Relaxed structures: amorphous As12Ge8Se80

A learned potential made each cell by melting and quenching, and DFT then relaxed it at 0 K.

A cell of the glass, with its volume free (As12Ge8Se80), relaxed in r2SCAN+rVV10:
100
Lattice="14.3524 0 0 0 14.3524 0 0 0 14.3524" pbc="T T T"
Ge 5.717 2.696 0.019
As 3.881 7.794 0.031
Se 7.933 12.515 0.22
Se 6.065 5.025 0.325
Se 0.715 12.694 0.444
Se 12.893 3.553 0.455
Se 4.489 14.024 0.877
As 13.777 1.415 1.308
As 9.3 5.473 1.701
Se 1.709 2.01 1.825
Se 0.379 8.34 1.791
Se 2.127 4.891 1.895
Se 5.235 1.567 2.087
Se 2.61 7.256 2.148
Ge 9.097 8.889 2.206
Ge 8.794 12.234 2.42
Se 7.103 4.813 2.483
Se 10.513 3.522 2.571
Se 10.565 10.677 2.619
Se 6.8 9.441 2.685
Se 9.632 0.003 3.049
Se 10.069 7.053 3.352
Se 13.045 1.411 3.615
Se 12.403 4.302 3.736
Se 0.255 9.554 3.764
Se 7.016 11.494 3.822
Se 13.336 13.344 3.791
Se 2.891 13.612 4.174
Se 2.808 3.691 4.704
Se 5.172 6.784 4.97
Se 10.157 13.72 5.225
Se 13.789 7.935 5.285
Se 3.824 9.938 5.293
Ge 0.818 13.393 5.307
Se 6.145 3.321 5.409
Se 8.026 4.774 5.366
As 1.615 6.878 5.414
As 9.579 2.897 5.74
Se 0.889 4.587 5.689
Se 4.31 0.231 5.834
Se 11.665 4.029 6.045
Se 8.049 14.35 6.168
As 4.562 4.885 6.417
Se 0.545 1.031 6.61
Se 10.928 9.507 6.63
Se 0.673 11.394 6.607
Se 10.16 7.294 6.698
As 4.631 8.224 6.822
Se 2.991 11.264 7.055
Se 9.184 10.931 7.29
Ge 2.709 0.87 7.507
Se 2.499 7.256 7.615
Se 9.347 2.896 8.138
Se 5.951 12.016 8.063
Se 6.299 5.776 8.218
Se 8.82 0.53 8.306
As 13.101 6.621 8.342
Se 5.757 1.651 8.48
Se 3.635 2.751 8.654
Se 12.551 12.898 8.73
Se 10.726 6.376 8.796
As 12.207 0.914 8.966
Se 0.36 3.528 8.965
Se 13.258 8.897 9.193
Se 2.76 13.691 9.356
Ge 5.122 13.861 9.383
Se 9.561 11.343 9.56
Se 4.881 5.655 10.079
Se 14.141 5.509 10.199
Se 14.134 1.66 10.252
Ge 6.151 11.168 10.274
Se 8.065 9.819 10.59
Se 10.584 0.592 10.77
As 0.663 8.875 10.819
Se 0.907 11.294 10.762
Se 4.096 10.117 10.92
Se 13.105 12.221 10.954
Se 8.312 6.444 11.114
Se 6.184 13.262 11.434
Se 7.469 2.957 11.51
Se 6.099 7.091 11.516
Se 10.996 4.271 11.554
Se 11.619 8.132 11.897
Se 11.301 2.091 12.422
As 8.83 4.613 12.611
Se 3.866 2.566 12.847
Se 2.817 6.332 12.838
Se 13.683 8.807 12.879
Se 1.373 14.028 12.891
Se 4.29 11.053 13.123
Se 0.282 3.673 13.181
Se 9.863 12.318 13.24
Se 7.586 1.586 13.409
Se 10.701 7.091 13.8
Ge 2.773 1.01 14.244
As 0.931 5.708 14.234
Se 2.62 9.859 14.231
Se 13.035 11.857 14.199
Se 11.435 13.76 14.225
Se 8.768 8.385 14.261

A cell of the glass, with its volume free (As12Ge8Se80), relaxed in r2SCAN+rVV10:
100
Lattice="14.4299 0 0 0 14.4299 0 0 0 14.4299" pbc="T T T"
Se 5.218 4.324 0.231
Se 2.89 11.545 0.199
Se 2.159 5.207 0.301
Se 8.882 9.397 0.359
Ge 0.616 10.977 0.504
Se 3.07 7.343 0.689
Se 0.986 2.181 1.254
As 14.208 7.539 1.322
Se 12.243 12.647 1.427
Se 8.284 13.087 1.375
Se 10.413 3.6 1.478
Ge 8.545 5.051 1.458
As 6.489 0.203 1.627
Se 7.338 8.372 1.842
Se 11.876 7.192 1.903
Se 6.61 3.756 2.023
As 3.672 10.099 1.984
As 2.507 0.433 2.109
Se 9.831 0.001 2.648
Se 5.731 11.138 2.585
Se 0.281 10.511 2.867
Se 0.624 3.747 3.031
Se 8.684 6.853 3.017
Se 5.132 13.314 3.232
Se 13.353 13.312 3.345
Se 12.582 1.194 3.357
Se 3.893 1.88 3.498
Se 2.818 6.412 3.783
Se 11.764 8.601 3.789
Se 2.378 11.058 3.779
Se 4.755 7.694 4.23
Se 8.689 11.202 4.29
Se 8.707 0.603 4.636
Ge 2.068 2.796 4.682
Se 10.62 4.876 4.867
As 1.144 7.806 4.923
Se 14.224 5.806 5.207
Ge 12.045 6.769 5.288
Se 13.149 1.751 5.551
Se 0.932 1.012 5.801
Ge 9.183 12.992 5.798
Se 8.394 9.478 5.856
Se 2.971 4.449 6.158
Ge 4.351 8.532 6.44
Se 4.698 10.886 6.401
Se 11.492 12.849 6.419
Se 7.134 4.174 6.536
As 9.183 5.406 6.799
Se 0.415 11.715 6.913
Se 2.201 7.867 7.143
Se 13.917 9.607 7.072
Se 11.486 9.791 7.112
As 7.504 1.878 7.223
Ge 6.901 10.682 7.292
Se 5.13 1.512 7.515
Se 11.648 7.476 7.55
Se 7.822 12.812 7.76
Se 6.012 7.527 7.864
Se 11.673 0.185 8.002
Se 2.625 3.456 8.258
Se 10.448 4.012 8.309
Se 0.449 4.428 8.47
As 1.585 11.682 9.12
Se 6.551 9.361 9.242
Se 0.767 13.929 9.494
Se 7.86 1.715 9.618
Se 4.989 13.305 9.6
As 5.464 1.257 9.901
Se 10.888 13.903 10.047
Se 12.595 11.965 10.058
Se 9.41 4.85 10.25
Se 2.715 6.648 10.381
Se 13.531 2.287 10.645
Se 0.179 10.518 10.617
Se 10.616 6.837 10.769
As 0.284 4.373 10.892
Se 5.882 4.664 10.894
Se 11.193 10.571 11.41
Se 2.406 3.244 11.47
Se 8.087 12.542 11.52
Se 3.697 12.702 11.48
Se 3.031 8.723 11.6
Se 1.894 14.199 11.604
Se 12.513 6.263 11.925
As 3.734 5.207 12.007
Se 7.85 9.126 12.716
Se 6.574 11.085 12.668
Se 10.078 12.153 12.71
Se 13.524 1.827 12.975
Ge 6.892 4.173 12.981
Se 8.134 2.148 13.151
Se 4.456 8.051 13.289
Se 11.371 1.111 13.508
As 10.28 3.278 13.503
Se 8.424 5.887 13.659
Se 13.976 9.122 13.936
Se 5.364 13.979 14.043
Se 13.9 12.935 14.192
Se 14.241 5.571 14.338
Se 3.556 1.022 14.417

A cell of the glass, with its volume free (As12Ge8Se80), relaxed in r2SCAN+rVV10:
100
Lattice="14.5101 0 0 0 14.5101 0 0 0 14.5101" pbc="T T T"
Se 6.233 7.684 0.048
Se 11.41 10.6 0.034
As 12.722 2.501 0.408
Se 10.471 6.975 0.447
As 9.106 9.988 0.409
Se 3.479 3.463 0.584
Se 6.28 1.218 0.674
Se 7.909 12.074 0.795
Se 5.313 4.711 1.247
Se 2.151 6.904 1.159
Se 13.372 4.58 1.463
Se 14.492 9.848 1.734
Se 4.534 13.52 2.076
Se 13.265 13.843 2.222
As 12.114 10.021 2.272
Se 0.299 7.567 2.369
Se 11.313 7.693 2.503
Se 5.216 9.689 2.509
Se 10.284 2.792 2.579
Se 1.625 1.232 2.827
Ge 6.944 11.337 2.826
Se 2.569 12.262 2.777
Se 11.102 13.613 2.966
Se 8.531 1.132 3.148
Se 9.205 4.765 3.085
Se 13.821 1.457 3.249
Se 8.915 10.508 3.916
Se 5.991 13.258 3.893
Se 3.654 10.58 3.989
Se 6.926 2.521 4.103
Se 0.57 4.661 4.181
Se 3.034 7.311 4.378
Se 2.806 1.4 4.822
As 2.856 4.92 4.9
Se 8.174 8.576 5.029
Se 8.389 4.006 5.189
Se 11.458 13.837 5.366
Se 12.636 9.031 5.526
Se 13.551 12.924 5.641
Se 13.647 5.543 5.84
Se 2.886 13.838 6.024
As 0.119 7.76 6.148
Se 5.965 6.281 6.188
Se 4.334 7.981 6.216
Se 5.946 11.145 6.924
Se 1.164 10.725 6.966
As 13.241 10.907 6.97
Se 10.793 6.656 7.117
Ge 7.912 9.777 7.069
Se 5.172 2.662 7.162
Se 2.37 5.063 7.228
Se 9.783 11.258 7.171
Ge 4.69 4.905 7.702
Se 10.495 4.395 7.757
Se 13.611 1.115 7.961
Se 7.364 2.814 8.024
Se 2.74 0.238 8.161
Se 8.153 13.773 8.447
Se 14.395 7.527 8.571
Se 14.117 3.332 8.743
Se 6.401 12.239 8.931
Se 7.706 8.468 9.039
Ge 1.164 9.464 8.999
Se 0.613 14.258 9.044
Ge 9.942 7.647 9.164
Se 7.3 1.121 9.647
As 9.971 11.236 9.597
Se 3.462 9.312 9.677
Se 11.947 12.627 9.788
Se 11.436 4.559 9.876
Se 11.437 9.342 9.933
Se 5.084 5.459 9.978
As 2.724 5.497 10.412
Se 10.983 0.074 10.674
Se 9.745 5.964 10.832
Se 0.302 10.605 10.884
Se 0.144 3.189 11.005
Se 2.519 3.167 11.026
Ge 2.619 10.688 11.426
Se 3.464 12.907 11.511
Se 7.99 3.07 12.027
Se 7.549 13.659 12.126
Se 2.953 6.774 12.469
As 9.957 13.345 12.466
Se 8.726 9.6 12.568
Se 0.195 0.198 12.71
Se 6.41 9.265 12.846
Se 11.674 3.698 13.049
Se 13.868 7.158 13.074
Ge 7.88 1.129 13.415
As 6.039 5.478 13.585
Se 4.469 1.746 13.741
As 1.193 5.717 13.699
Se 3.012 10.161 13.71
Se 8.299 4.62 13.777
As 2.973 12.585 13.869
Se 0.51 12.717 13.882
Ge 12.345 5.699 14.148
Se 10.034 0.52 14.216
Se 0.495 2.035 14.152

A cell of the glass, with its volume free (As12Ge8Se80), relaxed in r2SCAN+rVV10:
100
Lattice="14.6587 0 0 0 14.6587 0 0 0 14.6587" pbc="T T T"
Se 13.174 1.175 0.068
Se 13.912 3.372 0.146
Se 2.618 13.117 0.054
Se 0.408 6.26 0.328
Se 4.951 7.86 0.523
Se 8.148 9.245 0.592
As 4.485 11.777 0.799
Se 13.955 12.616 0.926
Se 7.799 5.573 1.059
Se 10.364 8.659 1.079
Se 6.144 13.518 1.174
Se 11.129 1.118 1.27
Se 3.578 1.468 1.325
Se 4.761 3.484 1.411
Ge 1.709 9.154 1.764
As 6.901 7.623 1.933
Se 14.43 7.757 2.063
As 1.335 13.047 2.112
Se 10.566 12.385 2.22
Se 3.625 7.901 2.533
Se 4.862 0.053 2.72
Se 12.648 13.1 2.898
Se 2.038 5.339 2.961
Ge 10.672 10.111 2.967
Se 7.729 2.02 3.222
Se 13.127 4.504 3.235
Se 1.766 10.988 3.278
Se 0.507 3.476 3.533
Se 9.504 3.525 3.479
Se 4.104 4.398 3.48
Se 12.681 9.551 4.07
Se 8.738 9.594 4.288
Se 8.477 5.353 4.592
As 11.452 7.428 4.743
Se 7.144 13.517 4.971
Se 10.373 0.174 5.137
Se 13.033 5.737 5.325
As 8.135 1.016 5.423
Se 2.054 7.63 5.378
Se 13.662 0.822 5.726
As 11.608 2.109 5.815
Se 4.119 1.94 5.937
Se 3.537 6.013 6.357
Se 14.003 11.547 6.494
Ge 9.398 9.486 6.573
Se 7.916 4.415 6.669
Se 11.286 8.107 7.036
Se 2.158 9.391 6.953
Se 5.296 11.142 7.039
Ge 5.865 13.448 6.957
Se 3.743 14.545 7.01
Se 7.398 8.33 7.203
Se 9.908 11.699 7.354
Se 14.541 9.494 7.505
Se 4.771 3.504 7.564
As 2.169 4.646 7.745
Ge 13.687 0.072 7.991
Se 0.282 6.285 8.033
Se 0.477 12.886 8.115
Se 11.095 2.141 8.203
Se 9.614 5.076 8.153
Se 7.392 14.025 8.717
Se 11.684 11.248 8.8
Se 11.441 14.548 8.759
Ge 8.326 6.956 8.878
Se 0.149 1.883 9.017
Ge 5.328 11.139 9.415
Se 7.732 2.526 9.613
Se 6.288 6.206 9.803
As 5.999 0.903 10.018
Se 14.245 5.264 10.005
Se 3.122 5.102 10.131
Se 3.907 12.9 10.191
Se 9.639 8.294 10.344
Se 3.663 2.635 10.37
Se 7.536 11.34 10.363
Se 4.115 9.397 10.469
Ge 7.149 4.332 11.024
Se 10.938 11.242 11.115
Se 14.134 1.517 11.235
Se 1.381 6.013 11.374
Se 7.861 9.3 11.504
As 3.413 11.231 11.905
Se 14.564 11.487 11.934
Se 12.523 12.671 12.015
Se 13.578 8.09 12.129
Se 1.308 0.434 12.171
Se 6.456 0.279 12.309
Se 8.982 5.08 12.341
Se 8.658 14.194 12.291
Se 10.053 1.427 12.401
Se 2.916 2.128 12.557
Se 12.992 4.448 12.817
Se 5.638 4.244 12.86
Se 5.398 11.233 13.298
As 7.104 6.113 13.492
As 14.147 9.881 13.697
As 12.922 6.598 13.935
Se 1.876 9.453 14.081
Se 9.782 2.425 14.482

A cell of the glass, with its volume free (As12Ge8Se80), relaxed in r2SCAN+rVV10:
100
Lattice="14.4501 0 0 0 14.4501 0 0 0 14.4501" pbc="T T T"
Se 14.147 11.169 0.023
Se 4.162 8.721 0.335
Se 9.898 4.122 0.43
Se 12.901 9.208 0.425
Se 4.738 12.773 0.386
Ge 11.934 5.004 1.315
Se 0.178 7.911 1.349
Ge 12.95 12.829 1.283
Se 7.281 1.937 1.36
Se 3.646 2.038 1.373
As 5.529 7.32 1.696
Se 9.672 14.034 1.652
Se 8 8.461 1.83
Se 10.773 11.898 1.792
Se 0.607 3.228 1.861
Se 2.019 0.258 2.166
Ge 3.455 12.823 2.428
Se 12.793 3.127 2.522
Se 6.248 0.184 2.555
Se 11.487 6.922 2.726
Se 2.413 10.713 2.79
Se 3.615 6.652 3.235
Se 13.918 13.657 3.224
As 8.151 13.419 3.407
Se 0.205 8.605 3.61
As 4.623 10.178 3.714
Se 1.877 3.699 3.803
Se 6.678 4.28 4.03
Se 9.764 5.884 3.955
Se 4.904 12.524 4.346
As 12.758 11.312 4.608
Se 14.021 6.575 4.664
Ge 5.166 5.904 4.859
Se 8.531 0.659 5.122
Se 4.472 1.218 5.054
As 0.872 1.906 5.075
Se 6.318 7.876 5.618
Se 10.836 4.654 5.669
Se 11.432 9.384 5.665
Se 1.506 6.165 5.922
As 5.985 2.945 5.974
Se 4.446 9.291 5.964
Se 11.698 12.979 6.032
Se 1.94 11.749 6.062
Se 14.398 10.483 6.227
Se 8.139 11.362 6.276
Se 14.121 3.399 6.54
Se 2.708 1.424 6.591
Se 4.245 4.558 6.595
Ge 10.47 11.133 6.854
Ge 7.977 13.634 6.913
Se 12.406 1.921 7.107
Se 11.887 6.215 7.059
Se 8.053 5.129 7.584
Se 1.15 7.772 7.715
Se 5.727 13.768 7.765
Se 2.012 12.709 8.234
Se 9.566 0 8.495
As 6.132 6.006 8.793
Se 13.334 0.859 9.021
As 8.001 1.843 8.975
Se 5.804 11.771 9.041
Se 9.312 3.872 9.117
Se 10.748 6.902 9.072
Se 2.944 7.265 9.12
Se 9.675 10.717 9.071
Se 4.409 2.556 9.626
Se 2.173 3.284 9.648
Se 2.737 10.985 9.596
As 13.573 2.944 10.152
Se 0.598 10.078 10.344
Se 5.756 4.289 10.455
Se 12.508 6.601 10.58
Se 7.395 7.084 10.594
Se 11.333 10.136 10.673
As 1.507 6.657 10.987
Se 8.566 0.978 11.117
Se 1.231 14.41 11.152
Se 5.599 8.383 11.329
Se 5.584 12.313 11.286
As 1.105 2.319 11.614
Se 11.647 2.759 11.59
Se 7.924 12.053 11.996
Se 1.426 8.817 12.113
Se 12.491 13.336 12.113
Ge 11.724 5.052 12.226
Se 10.956 11.504 12.511
Se 7.764 2.655 12.585
Se 2.859 5.601 12.64
Ge 4.643 7.089 13.104
Se 9.628 5.694 13.154
Se 2.93 12.008 13.543
Se 1.433 13.812 13.458
Se 4.256 1.941 13.59
As 6.539 0.989 13.751
Se 13.368 5.463 13.911
Se 12.41 0.11 14.098
Se 8.274 8.857 14.086
Se 7.801 11.221 14.125
Se 6.04 5.687 14.403
